Relaxed structures: amorphous Zn50Si20W20Ge10 oxide

A learned potential made each cell by melting and quenching, and DFT then relaxed it at 0 K.

A cell of the glass, with its volume free (Ge3O65Si8W8Zn19), relaxed in r2SCAN+rVV10:
103
Lattice="11.1544 0 0 0 11.1544 0 0 0 11.1544" pbc="T T T"
O 10.631 4.829 0.071
O 4.045 4.958 0.206
O 9.317 1.169 0.525
Si 0.806 4.002 0.478
O 6.33 8.197 0.553
O 0.84 7.491 0.738
O 7.106 5.382 1.001
O 0.611 2.525 1.141
O 5.899 0.402 1.224
Zn 9.154 5.291 1.223
O 11.138 10.182 1.222
O 1.648 4.99 1.514
Zn 2.311 1.642 1.725
Ge 6.92 6.968 1.712
O 4.318 2.196 1.901
Zn 3.599 4.153 1.938
O 8.614 7.176 2.02
Zn 9.985 2.206 2.052
O 3.316 6.949 2.231
W 1.373 6.839 2.263
O 2.005 0.035 2.727
O 9.235 3.836 2.659
O 10.79 6.446 2.854
O 5.84 7.228 3.05
W 5.528 1.295 3.198
O 1.441 8.476 3.181
O 10.07 9.163 3.2
W 0.421 10.493 3.19
O 10.532 0.77 3.256
O 7.217 1.752 3.287
O 2.153 3.127 3.315
O 4.571 4.959 3.417
Si 4.384 6.57 3.383
W 9.473 7.587 3.837
O 5.449 10.793 3.851
O 1.821 5.71 4.018
Ge 9.202 4.289 4.366
O 8.43 5.861 4.45
O 7.951 8.298 4.423
O 4.923 2.25 4.585
W 1.517 4.039 4.695
O 10.869 4.556 4.825
O 3.922 7.12 4.847
Zn 6.749 9.788 4.961
O 0.536 10.108 4.959
Zn 4.837 4.095 5.143
Zn 1.68 8.329 5.077
O 10.469 7.497 5.347
Zn 7.781 1.527 5.452
O 0.737 2.45 5.517
O 8.374 3.293 5.537
O 8.168 10.908 5.49
Zn 7.189 6.713 5.841
O 2.91 4.091 5.921
O 5.961 8.334 5.946
O 3.41 9.36 5.895
Zn 9.89 10.416 5.98
O 2.49 0.677 6.105
Si 4.405 8.056 6.1
O 6.021 5.008 6.351
Si 1.097 1.397 6.666
O 1.514 7.49 6.729
Si 3.325 10.686 6.872
O 11.077 0.367 7.074
O 4.912 11.033 7.082
Zn 7.364 3.741 7.239
O 6.652 1.895 7.259
Ge 10.994 7.54 7.258
O 9.927 9.019 7.367
O 7.964 6.928 7.581
O 4.137 7.418 7.558
Zn 3.03 3.288 7.693
Zn 5.049 5.719 7.819
O 10.386 5.95 7.772
Si 5.475 1.1 8.015
O 1.506 2.186 8.031
Zn 0.453 10.091 8.349
O 2.523 10.377 8.256
O 4.194 1.948 8.503
Si 8.88 5.946 8.518
O 8.204 4.507 8.729
Zn 2.479 7.796 8.665
O 3.797 4.644 8.783
Zn 8.57 8.581 8.758
O 0.529 8.222 8.943
O 6.654 9.071 8.951
Zn 2.32 1.002 9.353
O 5.867 0.448 9.538
O 5.839 6.345 9.578
O 0.415 0.297 9.894
O 2.06 6.288 9.871
O 9.168 6.863 9.863
W 5.647 8.093 10.008
O 3.984 8.629 10.007
Si 2.954 4.986 10.133
Zn 0.024 6.737 10.233
O 9.177 9.874 10.176
O 1.886 3.754 10.422
O 5.888 2.853 10.849
Zn 5.921 4.755 10.803
O 3.307 1.051 11.023
W 5.141 1.272 11.032
W 10.257 10.969 11.028

A cell of the glass, with its volume free (Ge4O61Si7W7Zn18), relaxed in r2SCAN+rVV10:
97
Lattice="10.9198 0 0 0 10.9198 0 0 0 10.9198" pbc="T T T"
O 4.022 3.619 0.148
Ge 2.443 4.321 0.477
Zn 1.644 7.44 0.46
Zn 6.786 2.03 0.607
O 10.37 1.13 0.868
O 1.51 2.867 0.86
Zn 4.924 7.427 0.931
O 6.895 3.99 0.974
O 2.942 0.5 1.088
O 6.152 8.891 1.093
O 10.871 6.864 1.248
O 9.958 4.136 1.298
O 8.302 6.401 1.316
Si 9.474 7.601 1.261
Zn 5.158 3.824 1.918
W 8.344 4.636 1.859
O 4.663 5.701 1.85
O 2.982 7.594 1.857
O 5.316 1.71 1.998
O 2.21 4.997 2.187
O 8.193 2.267 2.35
Ge 9.798 1.538 2.484
Si 3.296 6.203 2.588
O 9.104 8.44 2.636
W 3.644 0.771 2.675
Si 5.938 9.312 2.656
Zn 1.419 3.32 2.89
O 4.516 10.074 2.853
O 3.299 2.818 3.237
O 5.734 7.837 3.297
O 7.103 10.262 3.293
O 9.635 0.08 3.44
Zn 6.751 1.413 3.55
O 10.901 2.395 3.587
O 8.263 4.767 3.607
O 2.24 0.571 3.768
O 5.6 3.865 3.87
O 3.47 6.32 4.201
W 8.826 9.417 4.182
O 4.85 1.281 4.447
Si 4.455 2.907 4.443
Ge 4.928 7.186 4.714
O 10.386 8.891 4.991
Zn 0.765 1.31 5.074
O 7.74 8.327 5.052
Zn 7.01 4.446 5.188
O 7.186 2.302 5.359
O 6.002 6.16 5.567
O 2.003 8.782 5.625
O 4.629 8.651 5.671
O 8.405 10.649 5.762
O 4.079 3.146 5.969
Si 0.541 9.249 6.188
Zn 4.373 1.196 6.442
O 0.475 10.843 6.415
O 9.615 2.154 6.477
Si 3.313 9.087 6.546
W 8.08 1.284 6.609
O 1.428 2.449 6.597
Zn 6.999 7.515 6.649
O 7.893 4.702 6.91
O 3.273 10.654 6.978
Zn 2.718 3.8 7.177
O 10.572 5.044 7.17
O 6.041 0.799 7.25
O 0.263 8.39 7.51
Zn 10.835 3.158 7.599
O 2.696 5.678 7.565
Zn 1.749 0.861 7.74
Zn 0.964 6.519 7.783
O 8.494 7.303 7.78
O 3.278 8.124 7.856
W 8.981 5.595 8.042
O 5.704 7.139 8.036
O 8.081 1.131 8.419
O 3.346 2.606 8.634
W 4.153 6.544 8.551
O 4.801 4.776 8.889
O 6.817 9.553 8.87
W 6.173 0.282 9.081
O 10.541 6.522 9.222
Si 4.532 3.267 9.485
Zn 10.721 8.479 9.463
O 1.267 0.739 9.599
O 10.844 3.205 9.557
O 8.56 4.914 9.622
O 4.489 10.821 9.553
O 5.828 2.329 9.684
O 4.003 7.08 10.227
O 1.496 8.923 10.258
Zn 2.675 10.38 10.281
O 1.745 5.507 10.412
Zn 10.61 5.08 10.502
Ge 0.487 1.928 10.598
O 7.13 0.369 10.743
Zn 7.563 9.381 10.741
O 9.245 8.58 10.903

A cell of the glass, with its volume free (Ge4O61Si7W7Zn18), relaxed in r2SCAN+rVV10:
97
Lattice="11.2119 0 0 0 11.2119 0 0 0 11.2119" pbc="T T T"
Zn 7.557 1.921 0.003
W 5.727 8.58 0.34
O 10.784 5.898 0.37
O 5.571 4.816 0.462
O 4.21 1.024 0.694
Zn 10.342 4.009 0.672
O 0.683 2.963 0.888
W 3.909 5.109 0.998
Zn 7.233 5.659 1.082
O 5.277 9.984 1.311
O 6.474 7.399 1.467
O 2.566 9.895 1.471
O 8.58 4.442 1.683
O 8.935 10.706 1.682
O 6.964 1.467 1.796
O 3.42 3.743 1.959
W 3.557 11.162 2.046
O 3.813 6.624 2.088
Zn 1.687 2.843 2.493
W 8.178 0.641 2.776
O 2.377 1.082 2.759
O 9.347 2.074 3.173
Ge 8.788 3.777 3.251
O 5.655 5.557 3.518
Si 4.476 6.708 3.602
O 4.489 10.746 3.63
O 7.292 3.586 4.086
O 1.628 3.941 4.124
O 9.903 4.822 4.064
O 4.921 8.178 4.055
O 7.324 10.985 4.052
O 0.81 6.707 4.389
Si 6.024 4.413 4.625
O 3.432 6.098 4.653
Si 4.161 9.519 4.674
O 2.6 9.303 4.754
O 4.952 3.23 4.897
W 1.766 5.37 5.148
Zn 10.784 7.892 5.236
O 10.526 9.875 5.242
Si 9.785 5.206 5.654
O 9.005 0.854 5.843
O 9.235 6.729 5.819
Zn 1.253 9.977 5.795
Zn 6.649 10.722 5.881
O 6.325 5.236 5.995
O 0.112 2.219 6.134
O 4.858 9.956 6.097
O 8.96 3.951 6.314
O 0.073 5.158 6.274
Si 9.562 10.601 6.339
Ge 4.985 2.392 6.458
O 3.471 1.577 6.603
Ge 9.692 2.325 6.587
O 8.215 9.723 6.644
O 6.291 1.237 6.83
O 2.449 4.975 6.788
O 0.779 8.255 6.789
Zn 1.695 2.153 7.124
Zn 8.475 7.866 7.276
Zn 3.799 10.993 7.43
O 1.725 11.131 7.356
O 4.981 3.689 7.62
O 10.382 10.818 7.749
W 5.98 5.515 7.837
O 6.808 7.1 7.81
O 9.021 2.185 8.214
Zn 0.594 5.074 8.199
Si 0.441 8.1 8.337
Si 0.622 10.882 8.535
Zn 7.262 1.12 8.56
O 1.369 3.395 8.644
Zn 3.274 4.055 8.555
O 4.388 5.934 8.607
O 10.04 7.827 8.561
O 7.046 4.623 8.901
O 10.052 5.354 9.015
O 1.233 6.849 9.028
Zn 8.803 3.935 9.14
O 0.892 9.423 9.184
O 4.313 11.114 9.237
O 0.559 0.841 9.641
Zn 3.023 6.948 9.674
Zn 9.974 1.387 9.871
O 6.14 1.964 9.938
O 3.425 2.686 10.012
O 8.352 0.348 10.087
Ge 4.516 1.336 10.177
Zn 1.514 2.573 10.44
W 9.811 6.755 10.37
O 6.997 9.086 10.431
O 8.14 6.303 10.685
O 4.33 7.874 10.677
O 9.169 2.919 10.783
O 2.799 5.308 10.841
Zn 8.733 9.931 10.945
O 9.857 8.432 11.055

A cell of the glass, with its volume free (Ge3O65Si8W8Zn19), relaxed in r2SCAN+rVV10:
103
Lattice="11.1263 0 0 0 11.1263 0 0 0 11.1263" pbc="T T T"
Zn 2.344 1.369 0.005
O 7.361 9.67 0.323
O 6.348 6.926 0.415
O 9.946 0.702 0.533
O 10.032 9.354 0.574
Si 3.488 4.63 0.697
Zn 9.614 7.525 0.845
O 2.573 5.921 0.857
Zn 0.601 9.953 1.136
O 2.257 10.988 1.197
O 2.717 3.295 1.261
O 11.107 6.318 1.304
O 1.749 8.348 1.332
Zn 3.405 9.372 1.261
O 10.799 3.194 1.46
O 7.861 4.707 1.538
O 4.886 4.874 1.505
Zn 5.042 0.935 1.625
Si 1.465 6.813 1.661
Zn 9.803 4.772 1.755
W 6.486 5.834 1.807
O 6.651 1.883 2.032
O 5 10.178 2.188
O 8.518 7.043 2.369
Si 2.653 2.773 2.821
O 1.407 1.793 3.064
O 4.015 1.93 3.066
O 0.506 10.152 3.115
Zn 10.654 2.171 3.25
O 6.02 6.792 3.226
Zn 2.159 0.035 3.28
O 8.856 2.741 3.325
O 1.797 6.643 3.315
O 3.73 8.378 3.407
O 8.672 9.963 3.478
W 7.111 2.635 3.579
O 6.141 4.204 3.642
O 10.214 5.366 3.631
O 2.572 4.085 3.748
Si 9.399 6.823 3.73
Si 4.739 9.648 3.714
O 10.496 7.982 4.036
W 10.204 10.042 4.26
Zn 4.379 4.525 4.391
Zn 0.984 4.971 4.374
Si 2.825 7.415 4.367
O 3.69 10.722 4.424
O 10.312 0.705 4.709
O 5.918 9.305 4.735
O 6.499 1.451 4.765
Zn 6.837 7.549 4.788
Zn 4.55 1.275 4.964
O 8.473 6.633 5.042
O 11.066 3.125 5.091
O 3.768 6.279 5.05
Zn 9.676 4.674 5.446
O 2.041 8.304 5.493
O 8.05 3.663 5.576
O 1.643 0.526 5.812
O 4.228 2.982 5.763
Zn 0.136 7.655 6.022
O 10.385 9.521 6.045
O 0.326 5.654 6.093
W 0.388 1.735 6.275
Zn 2.666 10.061 6.345
O 6.016 7.55 6.618
O 7.559 10.223 6.728
Zn 4.461 6.366 6.9
O 4.585 10.387 6.879
W 6.046 9.365 7.062
Si 4.364 3.599 7.238
Ge 7.446 3.894 7.154
O 5.789 4.509 7.259
O 10.265 1.089 7.369
O 1.291 2.807 7.355
Zn 9.369 10.495 7.371
Zn 1.397 4.757 7.518
O 3.323 4.809 7.476
O 8.521 5.149 7.847
O 10.223 7.505 7.793
O 7.669 2.482 8.143
O 3.561 7.59 8.052
O 2.161 10.023 8.313
O 4.5 2.429 8.351
W 9.814 6.107 8.764
O 6.155 9.117 8.814
O 0.148 5.137 8.995
W 2.727 8.601 9.23
O 9.201 9.962 9.207
Si 7.83 2.435 9.767
O 1.314 7.773 9.78
Ge 4.855 2.78 10.03
O 7.781 0.89 10.215
O 0.876 2.012 10.202
O 9.232 3.104 10.241
O 6.52 3.226 10.344
O 3.9 4.243 10.31
O 9.14 6.657 10.303
O 3.981 8.916 10.593
Zn 5.955 8.601 10.652
W 8.797 10.509 10.826
O 4.318 1.421 10.982
Ge 10.577 2.295 11.109

A cell of the glass, with its volume free (Ge4O61Si7W7Zn18), relaxed in r2SCAN+rVV10:
97
Lattice="10.8518 0 0 0 10.8518 0 0 0 10.8518" pbc="T T T"
O 9.37 6.772 0.045
O 6.924 7.531 0.047
O 3.567 2.297 0.139
Zn 2.214 8.714 0.066
O 6.331 10.372 0.075
O 10.676 0.679 0.209
Zn 4.968 7.04 0.272
O 4.127 8.73 0.341
Ge 7.555 9.155 0.447
O 2.514 6.623 0.528
Zn 10.714 2.896 0.599
Zn 4.614 3.808 0.907
O 6.322 2.85 0.995
O 0.909 4.564 0.952
O 7.47 5.498 1.37
O 2.113 10.109 1.49
Ge 7.738 3.704 1.644
Ge 0.795 0.34 1.693
O 1.305 1.979 1.659
O 9.214 2.901 1.795
O 8.211 9.166 2.038
O 5.187 6.415 2.168
Zn 3.159 6.156 2.278
Zn 3.818 9.618 2.347
Zn 1.82 3.546 2.525
O 3.608 4.243 2.508
O 5.688 9.341 2.914
O 10.484 0.013 2.975
O 3.065 7.918 3.108
O 7.035 4.094 3.311
W 6.362 5.813 3.379
W 7.263 9.481 3.72
O 3.79 0.347 3.764
O 7.544 0.308 3.873
O 7.447 7.137 3.852
O 1.003 8.957 3.99
O 0.722 3.213 4.078
O 2.175 5.731 4.217
Si 10.553 9.877 4.256
O 9.522 5.185 4.407
O 9.207 8.936 4.434
Zn 3.664 4.472 4.567
W 2.054 7.524 4.629
O 5.29 5.526 4.784
Zn 9.398 7.032 5.028
O 3.082 2.792 5.205
W 10.32 3.783 5.166
W 3.736 1.135 5.342
O 9.193 2.445 5.548
O 6.597 9.2 5.514
O 0.503 7.184 5.717
O 10.761 10.658 5.662
O 3.282 7.952 5.803
O 5.372 1.419 5.988
O 2.796 0.082 6.469
Zn 9.305 0.76 6.496
O 8.276 6.39 6.581
O 0.211 4.288 6.718
Si 6.711 9.713 7.043
O 7.569 0.238 7.181
Zn 7.164 4.957 7.339
Zn 0.928 10.159 7.282
Zn 6.609 1.91 7.393
O 2.658 5.545 7.426
Zn 3.562 9.032 7.406
Zn 1.223 6.924 7.534
O 5.289 4.595 7.6
O 5.27 9.826 7.807
O 7.949 3.281 7.92
Si 8.347 7.255 7.945
O 7.511 8.595 7.883
O 1.814 8.684 8.059
O 10.355 0.327 8.201
O 2.57 2.378 8.194
Zn 1.175 3.755 8.288
O 9.869 7.599 8.4
W 4.075 5.49 8.59
O 4.441 7.213 8.593
O 5.452 1.757 9.014
O 7.651 6.192 8.995
Si 8.812 3.182 9.314
W 3.66 1.612 9.378
O 10.427 3.237 9.38
O 3.238 10.75 9.502
O 0.668 6.194 9.578
O 2.561 4.565 9.668
Zn 4.954 9.616 9.737
Ge 9.646 0.196 9.769
O 8.431 1.62 9.844
Si 10.481 7.449 9.936
O 8.761 9.582 10.088
O 4.889 5.215 10.339
O 8.23 4.299 10.373
O 0.384 8.688 10.535
Zn 6.644 1.376 10.721
Si 1.643 5.452 10.7
Si 7.925 6.042 10.684
